Relaxed point defects in CdGa4As4S (R3m)

Each is one defect in a periodic cell, named by the atoms that it adds and removes. Nearby atoms may have rearranged, and its site needn't be the most stable one. Unless it was free, the lattice is the bulk crystal's, which may come from another functional.

Cd in place of one S atom (As28Cd8Ga28S6, charge -1, atomic moments summing to 0.5 μB), loosely relaxed in r2SCAN:
70
Lattice="-8.0399 -6.9628 0 2.01 -10.4441 0 0 -2.3209 16.5876" pbc="T T T"
Cd -0.305 -6.061 0.334
As -6.015 -17.432 2.474
As -6.019 -10.47 2.532
As -1.998 -10.458 2.487
As -4.023 -7.01 2.503
As -1.976 -3.534 2.5
As -3.971 -13.957 2.565
As -0.051 -7.021 2.691
Ga -5.999 -15.133 3.297
Ga -3.999 -11.628 3.314
Ga 0.027 -11.637 3.27
Ga -6.015 -8.167 3.322
Ga -3.972 -4.694 3.326
Ga -2.045 -8.188 3.395
Ga 0.052 -4.682 3.406
As 0.022 -11.617 5.742
As -6.024 -15.118 5.774
As -4.012 -11.623 5.787
As -2.045 -8.159 5.843
As -6.03 -8.143 5.786
As -3.994 -4.667 5.789
As -0.003 -4.668 5.834
Ga -3.994 -16.27 6.58
Ga -6.011 -12.804 6.591
Ga -1.972 -12.779 6.556
Ga -4.032 -9.326 6.638
Ga 0.003 -9.313 6.59
Ga -2.001 -5.835 6.626
Ga 0.015 -2.355 6.576
As -4.012 -16.273 9.026
As -1.977 -12.78 9.015
As 0.021 -2.378 9.012
As -6.016 -12.806 9.056
As -4.02 -9.314 9.092
As 0.004 -9.311 9.058
As -2.012 -5.822 9.078
Ga -6.007 -17.485 9.778
Ga -3.967 -13.953 9.814
Ga -6.01 -10.495 9.871
Ga -1.992 -10.485 9.888
Ga -4.015 -6.982 9.869
Ga 0.01 -6.992 9.891
Ga -1.982 -3.495 9.86
As -5.987 -17.458 12.184
As -3.973 -13.952 12.247
As -6.009 -10.48 12.33
As -3.998 -6.965 12.324
As 0.036 -7.001 12.344
As -1.978 -3.465 12.328
As -2.016 -10.484 12.363
Ga -5.913 -15.166 13.054
Ga -1.965 -15.081 13.096
Ga -4.021 -11.686 13.149
Ga 0.069 -11.572 13.115
Ga -6.006 -8.153 13.085
Ga -1.988 -8.154 13.118
Ga 0.019 -4.672 13.108
Cd -6.185 -15.846 15.438
S -1.916 -14.889 15.406
S -4.219 -11.893 15.45
S 0.095 -11.197 15.412
S -6.014 -8.133 15.393
S -2.33 -8.138 15.406
S -0.009 -4.555 15.406
Cd -6.397 -13.24 16.535
Cd 1.944 -12.655 16.453
Cd -1.924 -12.504 16.469
Cd -4.203 -9.567 16.491
Cd -2.022 -5.765 16.458
Cd -3.762 -16.219 16.566

Cd in place of one As atom (As27Cd8Ga28S7, charge +1), relaxed in r2SCAN:
70
Lattice="-8.0399 -6.9628 0 2.01 -10.4441 0 0 -2.3209 16.5876" pbc="T T T"
As -4.104 -14.07 2.523
As -6.042 -10.54 2.466
As -2.181 -10.463 2.518
As -3.882 -6.872 2.46
As -0.091 -6.889 2.506
As -2.023 -3.305 2.546
Cd -6.02 -17.403 2.577
Ga -5.809 -8.195 3.075
Ga -2.023 -8.14 3.348
Ga -4.006 -4.585 3.349
Ga -0.069 -4.55 3.337
Ga -4.122 -11.738 3.356
Ga -6.223 -14.899 3.483
Ga -0.225 -11.447 3.471
As -6.089 -8.086 5.628
As -4.061 -11.615 5.802
As -2.043 -8.102 5.798
As -4.046 -4.619 5.802
As -0.024 -4.622 5.789
As -6.087 -15.056 5.884
As -0.068 -11.579 5.882
Ga -4.065 -9.269 6.541
Ga -4.035 -16.258 6.572
Ga -2.021 -5.781 6.599
Ga -0.007 -2.298 6.563
Ga -2.057 -12.771 6.658
Ga -6.059 -12.728 6.654
Ga -0.054 -9.269 6.671
As -4.033 -16.262 9.043
As -4.039 -9.274 9.029
As 0.003 -2.311 9.035
As -6.042 -12.753 9.099
As -2.03 -12.766 9.105
As -0.02 -9.279 9.11
As -2.013 -5.794 9.058
Ga -4.01 -6.962 9.849
Ga -6.03 -17.422 9.869
Ga -4.025 -13.951 9.867
Ga -6.025 -10.431 9.871
Ga -2.021 -10.446 9.89
Ga 0 -6.962 9.878
Ga -1.995 -3.48 9.859
As -6.012 -17.425 12.337
As -4.014 -13.943 12.33
As -6.01 -10.449 12.335
As -3.988 -6.959 12.309
As 0.021 -6.97 12.33
As -1.996 -3.489 12.336
As -1.989 -10.455 12.368
Ga -6.003 -15.112 13.106
Ga -1.991 -15.099 13.113
Ga -3.994 -11.629 13.115
Ga -5.977 -8.13 13.079
Ga -1.976 -8.126 13.11
Ga 0.027 -4.66 13.097
Ga 0.043 -11.633 13.161
S -6.007 -15.143 15.409
S -2.001 -15.107 15.426
S -3.981 -11.631 15.425
S -5.886 -8.096 15.387
S -1.931 -8.106 15.415
S 0.027 -4.75 15.408
S 0.109 -11.681 15.506
Cd -7.791 -9.403 16.318
Cd -4.01 -16.248 16.524
Cd -5.974 -12.838 16.471
Cd -1.97 -12.803 16.518
Cd -3.905 -9.309 16.467
Cd 0.039 -9.324 16.504
Cd -2.022 -5.81 16.549

Cd in place of one As atom (As27Cd8Ga28S7, charge +3), relaxed in r2SCAN:
70
Lattice="-8.0399 -6.9628 0 2.01 -10.4441 0 0 -2.3209 16.5876" pbc="T T T"
As -3.99 -13.956 2.458
As -6.075 -10.5 2.474
As -2.066 -10.453 2.496
As -3.96 -6.917 2.477
As -0.02 -6.943 2.489
As -2.008 -3.525 2.476
Cd -6.054 -17.376 2.583
Ga -4.075 -11.643 3.359
Ga -1.986 -8.138 3.382
Ga -4.018 -4.645 3.391
Ga -0.023 -4.622 3.401
Ga -6.024 -14.663 3.478
Ga -0.361 -11.822 3.475
Ga -5.655 -8.332 3.466
As -6.035 -15.084 5.843
As -4.041 -11.609 5.803
As 0.003 -11.591 5.835
As -6.061 -8.111 5.828
As -2.031 -8.109 5.814
As -0.016 -4.659 5.822
As -4.012 -4.627 5.819
Ga -3.99 -16.228 6.628
Ga -2.033 -12.769 6.641
Ga -4.003 -9.303 6.629
Ga -0.027 -9.262 6.63
Ga -2.013 -5.807 6.648
Ga -0.006 -2.36 6.631
Ga -6.033 -12.742 6.659
As -4.025 -16.245 9.07
As -6.035 -12.762 9.095
As -2.01 -12.759 9.081
As -4.034 -9.28 9.074
As -0.005 -9.281 9.073
As -2.015 -5.801 9.087
As -0.002 -2.313 9.073
Ga -6.025 -17.41 9.867
Ga -4.011 -13.93 9.863
Ga -6.03 -10.443 9.878
Ga -2.006 -10.444 9.863
Ga -4.015 -6.964 9.866
Ga 0.002 -6.97 9.869
Ga -1.997 -3.486 9.87
As -6.025 -17.405 12.334
As -4.013 -13.925 12.319
As -6.026 -10.445 12.341
As -2.017 -10.435 12.325
As -4.006 -6.956 12.324
As 0.004 -6.972 12.325
As -2.009 -3.475 12.334
Ga -6.01 -15.088 13.086
Ga -1.999 -15.089 13.091
Ga -4.004 -11.618 13.094
Ga 0.002 -11.599 13.087
Ga -6.002 -8.123 13.08
Ga -1.994 -8.126 13.1
Ga 0.009 -4.66 13.077
S -6.022 -15.075 15.402
S -2.007 -15.097 15.408
S -3.998 -11.617 15.413
S -0.06 -11.561 15.435
S -5.947 -8.097 15.421
S -1.993 -8.13 15.413
S 0.002 -4.719 15.42
Cd 0.01 -2.322 15.984
Cd -4.032 -16.212 16.446
Cd -5.979 -12.773 16.462
Cd -2.025 -12.817 16.484
Cd -3.96 -9.328 16.464
Cd 0.031 -9.232 16.477
Cd -2.049 -5.83 16.461

Cd in place of one As atom (As27Cd8Ga28S7, charge -1), loosely relaxed in r2SCAN:
70
Lattice="-8.0399 -6.9628 0 2.01 -10.4441 0 0 -2.3209 16.5876" pbc="T T T"
Cd -6.031 -10.272 0.016
As -6.047 -17.403 2.519
As -2.035 -10.448 2.538
As -4.019 -6.962 2.544
As -2.014 -3.484 2.52
As -4.019 -13.93 2.569
As -6.043 -10.429 2.582
As -0.016 -6.986 2.553
Ga -0.008 -11.613 3.329
Ga -6.031 -8.113 3.344
Ga -0.003 -4.672 3.323
Ga -6.024 -15.101 3.352
Ga -4.023 -11.617 3.356
Ga -2.018 -8.137 3.355
Ga -4.002 -4.648 3.351
As -6.042 -15.103 5.814
As -4.03 -11.614 5.819
As -0.023 -11.618 5.794
As -6.052 -8.121 5.795
As -2.039 -8.129 5.807
As -4.012 -4.65 5.814
As -0.009 -4.691 5.774
Ga -0.007 -2.377 6.534
Ga -4.006 -16.256 6.623
Ga -6.025 -12.789 6.626
Ga -2.014 -12.787 6.643
Ga -4.041 -9.294 6.614
Ga -0.021 -9.299 6.605
Ga -2 -5.822 6.646
As -0.017 -2.421 8.958
As -4.056 -16.302 9.07
As -6.036 -12.785 9.092
As -2.043 -12.803 9.111
As -4.055 -9.295 9.07
As -0.008 -9.319 9.05
As -2.004 -5.833 9.111
Ga -6.066 -17.576 9.821
Ga -4.053 -14 9.912
Ga -6.049 -10.461 9.903
Ga -2.029 -10.455 9.862
Ga -4.022 -6.98 9.893
Ga 0.031 -7.017 9.918
Ga -2.002 -3.503 9.89
Cd -5.988 -17.405 12.307
As -2.178 -10.411 12.321
As -3.869 -6.915 12.348
As -4.09 -14.01 12.394
As 0.009 -13.809 12.354
As -6.048 -10.357 12.373
As 0.098 -6.937 12.4
Ga -1.979 -15.038 13.11
Ga -4.128 -11.654 13.114
Ga -0.158 -11.431 13.095
Ga -1.92 -8.094 13.112
Ga -0.006 -4.572 13.114
Ga -5.883 -7.966 13.166
Ga -6.061 -15.152 13.457
S -1.991 -15.075 15.433
S -4.009 -11.59 15.43
S -0.031 -11.589 15.431
S -1.957 -8.109 15.433
S -0.005 -4.583 15.435
S -5.934 -8.124 15.504
S -6.007 -14.975 15.718
Cd -6.015 -19.653 16.5
Cd -2.015 -12.772 16.536
Cd -3.936 -9.283 16.547
Cd -1.987 -5.79 16.512
Cd -3.958 -16.262 16.571
Cd 0.001 -9.314 16.561

Cd in place of one As atom (As27Cd8Ga28S7, charge -3), loosely relaxed in r2SCAN:
70
Lattice="-8.0399 -6.9628 0 2.01 -10.4441 0 0 -2.3209 16.5876" pbc="T T T"
As -6.039 -17.403 2.538
As -4.03 -13.919 2.536
As -0.009 -6.971 2.508
As -2.008 -3.47 2.498
As -2.044 -10.454 2.567
As -6.043 -10.419 2.566
As -4.024 -6.955 2.551
Ga -6.028 -15.09 3.347
Ga 0.001 -11.607 3.344
Ga -2.011 -8.122 3.339
Ga 0 -4.663 3.327
Ga -4.001 -4.628 3.33
Ga -4.035 -11.616 3.374
Ga -6.029 -8.114 3.38
As -6.036 -15.083 5.806
As -4.036 -11.605 5.829
As -0.005 -11.598 5.804
As -6.046 -8.109 5.832
As -2.039 -8.117 5.789
As -0.007 -4.672 5.783
As -3.997 -4.616 5.785
Ga -3.98 -16.218 6.62
Ga -2.001 -12.757 6.644
Ga -4.028 -9.284 6.645
Ga -0.021 -9.267 6.615
Ga -2.006 -5.811 6.643
Ga -0.004 -2.366 6.618
Ga -6.027 -12.78 6.651
As -4.023 -16.243 9.041
As -0.003 -9.275 9.038
As -0.014 -2.318 9.04
As -6.034 -12.768 9.099
As -2.012 -12.754 9.093
As -4.037 -9.289 9.095
As -2.019 -5.804 9.099
Ga -6.027 -17.409 9.942
Ga -4.004 -13.945 9.918
Ga -6.055 -10.442 9.919
Ga -1.99 -10.427 9.915
Ga -4.035 -6.968 9.917
Ga 0.009 -6.98 9.924
Ga -1.997 -3.481 9.915
Cd -6.033 -17.388 12.403
As -3.983 -13.879 12.371
As -0.115 -13.939 12.368
As -6.02 -10.475 12.372
As -2.016 -10.426 12.37
As -3.997 -7.074 12.373
As 0.064 -6.878 12.38
Ga -0.056 -4.579 13.049
Ga -2.043 -15.201 13.067
Ga -3.992 -11.588 13.085
Ga -1.908 -8.101 13.06
Ga -5.969 -15.088 13.176
Ga 0.025 -11.621 13.171
Ga -6.064 -8.155 13.195
S -2.039 -15.134 15.422
S -4.016 -11.596 15.435
S -1.957 -8.11 15.416
S -0.02 -4.59 15.409
S -6.017 -14.96 15.568
S -0.111 -11.666 15.563
S -5.944 -8.185 15.574
Cd -4.057 -16.272 16.509
Cd 1.991 -12.724 16.513
Cd -3.912 -9.306 16.547
Cd 0.048 -9.304 16.477
Cd -2.001 -5.79 16.475
Cd -2.091 -12.845 16.562
Cd -6.055 -12.653 16.558

Cd in place of one As atom (As27Cd8Ga28S7, charge +2, atomic moments summing to 0.5 μB), relaxed in r2SCAN:
70
Lattice="-8.0399 -6.9628 0 2.01 -10.4441 0 0 -2.3209 16.5876" pbc="T T T"
As -4.014 -13.99 2.487
As -6.062 -10.501 2.495
As -2.132 -10.45 2.502
As -3.912 -6.922 2.492
As -0.043 -6.918 2.506
As -2.017 -3.45 2.509
Cd -6.017 -17.416 2.638
Ga -5.785 -8.217 3.321
Ga -4.098 -11.662 3.361
Ga -0.28 -11.655 3.407
Ga -1.993 -8.144 3.374
Ga -4.005 -4.641 3.374
Ga -0.035 -4.587 3.386
Ga -6.077 -14.746 3.458
As -6.043 -15.088 5.845
As -4.041 -11.618 5.805
As -0.014 -11.595 5.817
As -6.035 -8.117 5.769
As -2.018 -8.124 5.814
As -4.014 -4.633 5.811
As -0.015 -4.643 5.819
Ga -3.996 -16.254 6.599
Ga -2.027 -12.774 6.63
Ga -6.038 -12.744 6.65
Ga -4.015 -9.298 6.603
Ga -0.019 -9.287 6.64
Ga -2.009 -5.812 6.626
Ga 0.01 -2.323 6.594
As -4.028 -16.252 9.055
As -6.036 -12.765 9.093
As -2.011 -12.765 9.078
As -4.028 -9.283 9.061
As -0.003 -9.285 9.085
As -2.013 -5.802 9.075
As 0.001 -2.315 9.05
Ga -6.022 -17.419 9.868
Ga -4.011 -13.939 9.859
Ga -6.027 -10.441 9.867
Ga -2.008 -10.449 9.866
Ga -4.015 -6.967 9.858
Ga 0.002 -6.97 9.869
Ga -1.993 -3.487 9.862
As -6.021 -17.412 12.339
As -4.015 -13.932 12.32
As -6.023 -10.448 12.335
As -2.016 -10.438 12.333
As -4.003 -6.958 12.321
As 0.009 -6.971 12.328
As -2.006 -3.481 12.335
Ga -6.008 -15.095 13.101
Ga -1.998 -15.092 13.101
Ga -4.004 -11.623 13.102
Ga 0.005 -11.606 13.098
Ga -5.996 -8.129 13.089
Ga -1.99 -8.125 13.107
Ga 0.014 -4.66 13.092
S -6.018 -15.093 15.411
S -2.003 -15.097 15.415
S -4.009 -11.614 15.415
S -0.041 -11.58 15.447
S -5.938 -8.103 15.426
S -1.984 -8.122 15.416
S 0.006 -4.726 15.43
Cd -8.006 -9.3 16.049
Cd -4.022 -16.219 16.481
Cd -5.978 -12.794 16.497
Cd -2.032 -12.808 16.503
Cd -3.943 -9.324 16.496
Cd 0.027 -9.245 16.502
Cd -2.047 -5.83 16.508

Cd in place of one As atom (As27Cd8Ga28S7, charge -2, atomic moments summing to 0.6 μB), relaxed in r2SCAN:
70
Lattice="-8.0399 -6.9628 0 2.01 -10.4441 0 0 -2.3209 16.5876" pbc="T T T"
As -6.039 -17.405 2.535
As -4.025 -13.918 2.546
As -4.02 -6.957 2.545
As -0.011 -6.974 2.534
As -2.008 -3.474 2.502
As -6.04 -10.426 2.566
As -2.041 -10.45 2.562
Ga -6.023 -15.093 3.344
Ga -0.002 -11.609 3.336
Ga -2.016 -8.124 3.344
Ga 0 -4.662 3.324
Ga -3.999 -4.633 3.329
Ga -4.029 -11.614 3.373
Ga -6.026 -8.116 3.36
As -6.036 -15.087 5.801
As -4.034 -11.606 5.831
As -0.01 -11.601 5.797
As -6.047 -8.115 5.81
As -2.04 -8.113 5.792
As -0.006 -4.674 5.776
As -3.997 -4.625 5.784
Ga -3.983 -16.23 6.596
Ga -6.027 -12.781 6.64
Ga -2.003 -12.768 6.638
Ga -4.03 -9.283 6.633
Ga -0.024 -9.271 6.596
Ga -2.001 -5.808 6.643
Ga -0.003 -2.366 6.583
As -4.021 -16.259 9.022
As -0.013 -9.286 9.024
As -0.006 -2.337 9.005
As -6.028 -12.768 9.097
As -2.023 -12.773 9.098
As -4.034 -9.29 9.087
As -2.011 -5.805 9.107
Ga -6.033 -17.437 9.864
Ga -4.02 -13.973 9.909
Ga -6.049 -10.44 9.912
Ga -1.998 -10.443 9.899
Ga -4.028 -6.968 9.906
Ga 0.02 -6.993 9.909
Ga -1.986 -3.473 9.901
Cd -6.018 -17.412 12.33
As -4.037 -13.982 12.379
As -0.034 -13.855 12.368
As -6.027 -10.42 12.376
As -2.097 -10.444 12.36
As -3.952 -6.995 12.368
As 0.045 -6.905 12.378
Ga -1.987 -15.12 13.094
Ga -4.071 -11.657 13.095
Ga -1.94 -8.115 13.087
Ga -0.022 -4.574 13.093
Ga -0.063 -11.502 13.2
Ga -6.003 -8.063 13.211
Ga -6.061 -15.105 13.294
S -2.018 -15.114 15.429
S -4.017 -11.614 15.429
S -1.96 -8.12 15.424
S -0.012 -4.599 15.43
S -0.084 -11.643 15.545
S -6.018 -14.991 15.613
S -5.93 -8.175 15.566
Cd -6.027 -19.688 16.517
Cd -4.014 -16.279 16.534
Cd -3.912 -9.321 16.55
Cd 0.02 -9.306 16.529
Cd -1.998 -5.801 16.491
Cd -2.074 -12.83 16.565
Cd -6.045 -12.65 16.574

Cd in place of one Ga atom (As28Cd8Ga27S7, charge -1), loosely relaxed in r2SCAN:
70
Lattice="-8.0399 -6.9628 0 2.01 -10.4441 0 0 -2.3209 16.5876" pbc="T T T"
As -6.038 -17.394 2.512
As -4.018 -13.929 2.545
As -6.038 -10.424 2.545
As -2.024 -10.447 2.514
As -4.028 -6.957 2.517
As -0.026 -6.968 2.546
As -2.015 -3.479 2.517
Ga -6.029 -15.086 3.328
Ga -4.022 -11.61 3.33
Ga 0.006 -11.603 3.312
Ga -6.028 -8.115 3.331
Ga -2.017 -8.138 3.331
Ga -4.011 -4.647 3.33
Ga 0.006 -4.647 3.325
As -6.036 -15.085 5.792
As -4.024 -11.598 5.795
As 0.003 -11.591 5.774
As -6.043 -8.111 5.792
As -2.024 -8.125 5.792
As -4.027 -4.633 5.79
As -0.012 -4.646 5.786
Ga -4.015 -16.246 6.611
Ga -6.026 -12.769 6.599
Ga -1.992 -12.757 6.586
Ga -4.024 -9.284 6.603
Ga 0.004 -9.282 6.606
Ga -2.015 -5.806 6.591
Ga 0.003 -2.332 6.588
As -1.998 -12.752 9.038
As -2.031 -5.799 9.041
As 0.005 -2.336 9.041
As -4.033 -16.239 9.069
As -6.029 -12.775 9.06
As -4.031 -9.284 9.062
As 0.002 -9.271 9.067
Ga -6.027 -17.441 9.876
Ga -3.981 -13.915 9.88
Ga -6.022 -10.465 9.877
Ga -1.999 -10.44 9.865
Ga -4.026 -6.965 9.87
Ga -0.017 -6.946 9.877
Ga -2.001 -3.488 9.858
As -6.041 -17.52 12.304
As -3.916 -13.858 12.306
As -6.002 -10.486 12.34
As -1.982 -10.394 12.327
As -4.077 -6.967 12.331
As -0.103 -6.897 12.306
As -2.016 -3.483 12.322
Ga -1.991 -15.089 13.097
Ga -3.944 -11.597 13.102
Ga 0.002 -11.627 13.098
Ga -6.054 -8.18 13.098
Ga -2.04 -8.079 13.101
Ga -0.005 -4.631 13.094
Cd -6.023 -15.086 13.175
S -2.006 -15.094 15.417
S -4.013 -11.595 15.421
S -0.015 -11.605 15.42
S -6.032 -8.124 15.418
S -2.02 -8.114 15.421
S 0 -4.626 15.414
S -6.037 -15.078 15.684
Cd -4.001 -16.258 16.545
Cd -2.016 -12.775 16.503
Cd 2.004 -12.752 16.5
Cd -6.028 -12.726 16.545
Cd -4.022 -9.28 16.507
Cd -0.032 -9.297 16.547
Cd -2.001 -5.8 16.506

Ga in place of one S atom (As28Cd7Ga29S6, charge +1), relaxed in r2SCAN:
70
Lattice="-8.0399 -6.9628 0 2.01 -10.4441 0 0 -2.3209 16.5876" pbc="T T T"
Cd -3.746 -14.077 0.04
Cd -6.234 -10.388 0.149
Cd -0.161 -6.828 0.137
As -6.055 -17.419 2.508
As -2.021 -10.441 2.496
As -4.053 -6.981 2.492
As -2.032 -3.489 2.506
As -4.064 -13.919 2.571
As -6.061 -10.437 2.668
As -0.047 -6.971 2.66
Ga -6.056 -15.131 3.345
Ga -4.002 -11.591 3.343
Ga -0.012 -11.616 3.314
Ga -4.012 -4.67 3.311
Ga -2.061 -8.155 3.356
Ga -6.044 -8.096 3.362
Ga -0.039 -4.648 3.396
As -6.037 -15.108 5.8
As -4.016 -11.619 5.8
As 0.004 -11.61 5.766
As -6.044 -8.126 5.808
As -2.036 -8.139 5.809
As -4.023 -4.656 5.781
As -0.022 -4.664 5.829
Ga -4.007 -16.261 6.595
Ga -6.024 -12.79 6.587
Ga -1.981 -12.779 6.564
Ga -4.026 -9.306 6.604
Ga -0.007 -9.304 6.59
Ga -2.013 -5.831 6.616
Ga -0.002 -2.346 6.584
As -3.996 -16.282 9.043
As -6.011 -12.804 9.048
As -1.97 -12.79 9.018
As 0.021 -2.365 9.031
As -4.013 -9.324 9.062
As 0.006 -9.314 9.055
As -1.997 -5.83 9.089
Ga -6.006 -17.463 9.79
Ga -3.962 -13.956 9.779
Ga -6.006 -10.493 9.851
Ga -1.99 -10.492 9.852
Ga -3.993 -7.01 9.855
Ga 0.038 -7.009 9.876
Ga -1.976 -3.504 9.858
As -5.99 -17.495 12.229
As -3.924 -13.95 12.214
As -6 -10.495 12.318
As -1.997 -10.501 12.328
As -3.98 -7.005 12.32
As -1.96 -3.508 12.334
As 0.063 -7.035 12.37
Ga -5.822 -15.213 12.988
Ga -1.953 -15.126 13.067
Ga -4.003 -11.681 13.095
Ga 0.045 -11.62 13.105
Ga -5.989 -8.175 13.067
Ga -1.97 -8.188 13.105
Ga 0.049 -4.701 13.1
Ga -6.177 -15.011 15.318
S -2.033 -15.019 15.388
S -4.16 -11.788 15.415
S 0.026 -11.423 15.423
S -2.112 -8.169 15.426
S -6.08 -8.129 15.388
S -0.054 -4.631 15.418
Cd -1.989 -12.678 16.49
Cd 1.941 -12.734 16.512
Cd -4.118 -9.437 16.48
Cd -2.057 -5.826 16.497

Ga in place of one S atom (As28Cd7Ga29S6, charge +3), relaxed in r2SCAN:
70
Lattice="-8.0399 -6.9628 0 2.01 -10.4441 0 0 -2.3209 16.5876" pbc="T T T"
Cd -0.017 -0.144 0.011
Cd -3.667 -13.887 0.143
Cd -5.986 -10.157 0.112
Cd -0.383 -6.947 0.16
As -2.004 -10.427 2.543
As -4.06 -6.957 2.543
As -2.034 -3.483 2.541
As -6.042 -17.434 2.563
As -4.04 -13.92 2.634
As -6.038 -10.462 2.618
As -0.013 -6.959 2.64
Ga -6.035 -15.136 3.351
Ga -3.99 -11.588 3.368
Ga -0.007 -11.62 3.356
Ga -6.033 -8.13 3.387
Ga -2.049 -8.128 3.361
Ga -4.003 -4.659 3.37
Ga -0.031 -4.629 3.375
As -6.041 -15.088 5.799
As -4.019 -11.598 5.813
As -0.014 -11.602 5.802
As -6.04 -8.121 5.827
As -2.031 -8.117 5.805
As -4.02 -4.638 5.813
As -0.011 -4.641 5.815
Ga -4.013 -16.246 6.585
Ga -6.023 -12.771 6.58
Ga -2.005 -12.771 6.596
Ga -4.021 -9.289 6.601
Ga -0.007 -9.287 6.579
Ga -2.004 -5.811 6.597
Ga -0.008 -2.324 6.586
As -4.001 -16.239 9.045
As -6.03 -12.773 9.049
As -0.016 -9.274 9.046
As 0.004 -2.349 9.049
As -2.004 -12.77 9.059
As -4.017 -9.291 9.06
As -2.02 -5.805 9.064
Ga -6.018 -17.419 9.694
Ga -4.009 -13.928 9.828
Ga -6.008 -10.463 9.832
Ga -2 -10.46 9.835
Ga -4.009 -6.982 9.837
Ga 0.009 -6.966 9.828
Ga -2.002 -3.496 9.841
As -6.028 -17.484 12.23
As -3.983 -13.935 12.327
As -6.023 -10.476 12.306
As -2.028 -10.474 12.307
As -3.995 -6.975 12.308
As -0.039 -6.975 12.334
As -2 -3.53 12.316
Ga -6.02 -15.112 12.78
Ga -0.025 -11.658 13.021
Ga -5.971 -8.166 13.025
Ga -1.98 -15.127 13.099
Ga -4.022 -11.623 13.104
Ga -2.015 -8.183 13.097
Ga 0.034 -4.658 13.105
Ga -6.007 -16.705 15.029
S -1.962 -14.966 15.409
S -4.01 -11.582 15.419
S 0.156 -11.464 15.369
S -2.101 -8.075 15.407
S -6.177 -8.013 15.367
S 0.035 -4.722 15.414
Cd -1.998 -12.679 16.569
Cd -4.067 -9.268 16.558
Cd -2.007 -5.77 16.56

Ga in place of one S atom (As28Cd7Ga29S6, charge -1), relaxed in r2SCAN:
70
Lattice="-8.0399 -6.9628 0 2.01 -10.4441 0 0 -2.3209 16.5876" pbc="T T T"
Cd 0.039 -6.369 0.014
Cd -6.474 -10.731 0.063
As -6.009 -17.403 2.495
As -1.986 -10.449 2.49
As -4.004 -7.001 2.506
As -1.969 -3.518 2.525
As -3.947 -13.963 2.583
As -6.018 -10.452 2.595
As 0.003 -6.969 2.562
Ga -5.993 -15.095 3.32
Ga -3.975 -11.633 3.316
Ga 0.037 -11.622 3.279
Ga -1.987 -8.154 3.334
Ga -6.01 -8.132 3.333
Ga -3.96 -4.688 3.343
Ga 0.041 -4.676 3.4
As -6.029 -15.092 5.793
As -4 -11.604 5.791
As 0.016 -11.603 5.752
As -6.033 -8.116 5.795
As -2.02 -8.128 5.803
As -3.998 -4.66 5.802
As -0.009 -4.654 5.841
Ga -4.004 -16.251 6.6
Ga -6.006 -12.773 6.597
Ga -1.973 -12.773 6.572
Ga -4.017 -9.292 6.608
Ga 0.003 -9.297 6.594
Ga -2.006 -5.819 6.635
Ga 0.011 -2.331 6.592
As -2.002 -12.749 9.031
As 0 -2.334 9.044
As -4.03 -16.245 9.052
As -6.04 -12.777 9.058
As -4.037 -9.286 9.076
As -0.015 -9.291 9.064
As -2.042 -5.788 9.081
Ga -6.026 -17.436 9.844
Ga -3.99 -13.92 9.83
Ga -6.029 -10.467 9.882
Ga -2.019 -10.453 9.895
Ga -4.034 -6.966 9.887
Ga -0.029 -6.963 9.857
Ga -2.009 -3.461 9.879
As -6.041 -17.41 12.274
As -4.035 -13.936 12.257
As -0.019 -13.876 12.343
As -6.05 -10.449 12.345
As -0.061 -6.951 12.296
As -4.049 -6.945 12.344
As -2.059 -10.463 12.37
Ga -6.071 -15.081 13.041
Ga -2.015 -15.061 13.118
Ga -6.045 -8.125 13.135
Ga -2.042 -8.135 13.121
Ga -0.028 -4.639 13.115
Ga -4.062 -11.673 13.152
Ga 0.011 -11.549 13.159
Ga -5.694 -15.223 15.344
S -1.848 -14.959 15.415
S -5.97 -8.165 15.436
S -2.191 -8.189 15.425
S -0.066 -4.529 15.418
S -4.227 -11.921 15.457
S 0.044 -11.246 15.461
Cd -1.937 -12.609 16.464
Cd 1.957 -12.623 16.477
Cd -4.124 -9.569 16.492
Cd -2.003 -5.859 16.504
Cd -3.805 -16.234 16.585

Ga in place of one S atom (As28Cd7Ga29S6, charge -3), relaxed in r2SCAN:
70
Lattice="-8.0399 -6.9628 0 2.01 -10.4441 0 0 -2.3209 16.5876" pbc="T T T"
As -6.037 -17.372 2.51
As -3.988 -13.949 2.539
As -2.038 -10.452 2.501
As -6.033 -10.387 2.515
As -0.057 -6.985 2.525
As -2.006 -3.486 2.51
As -4.028 -6.951 2.561
Ga -6.035 -15.054 3.315
Ga -4.04 -11.622 3.298
Ga 0.007 -11.601 3.277
Ga 0.032 -4.654 3.283
Ga -6.035 -8.124 3.351
Ga -2.01 -8.14 3.35
Ga -4.01 -4.634 3.367
As -6.037 -15.078 5.789
As -4.031 -11.6 5.779
As 0.002 -11.591 5.759
As -6.048 -8.094 5.817
As -2.035 -8.143 5.815
As -4.011 -4.636 5.83
As -0.004 -4.649 5.767
Ga -4.02 -16.233 6.636
Ga -6.025 -12.766 6.602
Ga -1.996 -12.748 6.589
Ga -4.037 -9.293 6.615
Ga 0.009 -9.284 6.604
Ga -1.997 -5.816 6.604
Ga -0.001 -2.336 6.587
As -1.998 -12.748 9.04
As 0.004 -2.328 9.041
As -4.035 -16.232 9.086
As -6.024 -12.78 9.06
As -4.04 -9.292 9.068
As 0.008 -9.274 9.065
As -2.014 -5.811 9.053
Ga -1.999 -3.49 9.85
Ga -6.027 -17.436 9.916
Ga -3.979 -13.911 9.914
Ga -6.03 -10.474 9.881
Ga -1.995 -10.436 9.869
Ga -4.024 -6.968 9.873
Ga 0.001 -6.956 9.915
As -6.037 -17.388 12.348
As -4.036 -13.941 12.345
As -6.024 -10.461 12.325
As -1.999 -10.432 12.314
As -4.035 -6.967 12.319
As 0.025 -6.979 12.345
As -2.01 -3.489 12.291
Ga -2.002 -15.085 13.111
Ga -3.983 -11.625 13.109
Ga 0.018 -11.624 13.11
Ga -6.047 -8.143 13.113
Ga -1.996 -8.106 13.112
Ga 0.001 -4.659 13.115
Ga -6.01 -15.103 13.414
S -1.873 -15.231 15.394
S -0.199 -11.738 15.393
S -3.952 -11.494 15.397
S -5.995 -8.209 15.401
S -2.056 -8.108 15.4
S 0.004 -4.433 15.397
Ga -6.054 -15.04 15.733
Cd -6.025 -12.699 16.423
Cd 0.031 -9.379 16.431
Cd -4.044 -16.251 16.455
Cd -2.194 -12.978 16.482
Cd 1.932 -12.552 16.489
Cd -1.804 -5.831 16.488
Cd -3.991 -9.242 16.556
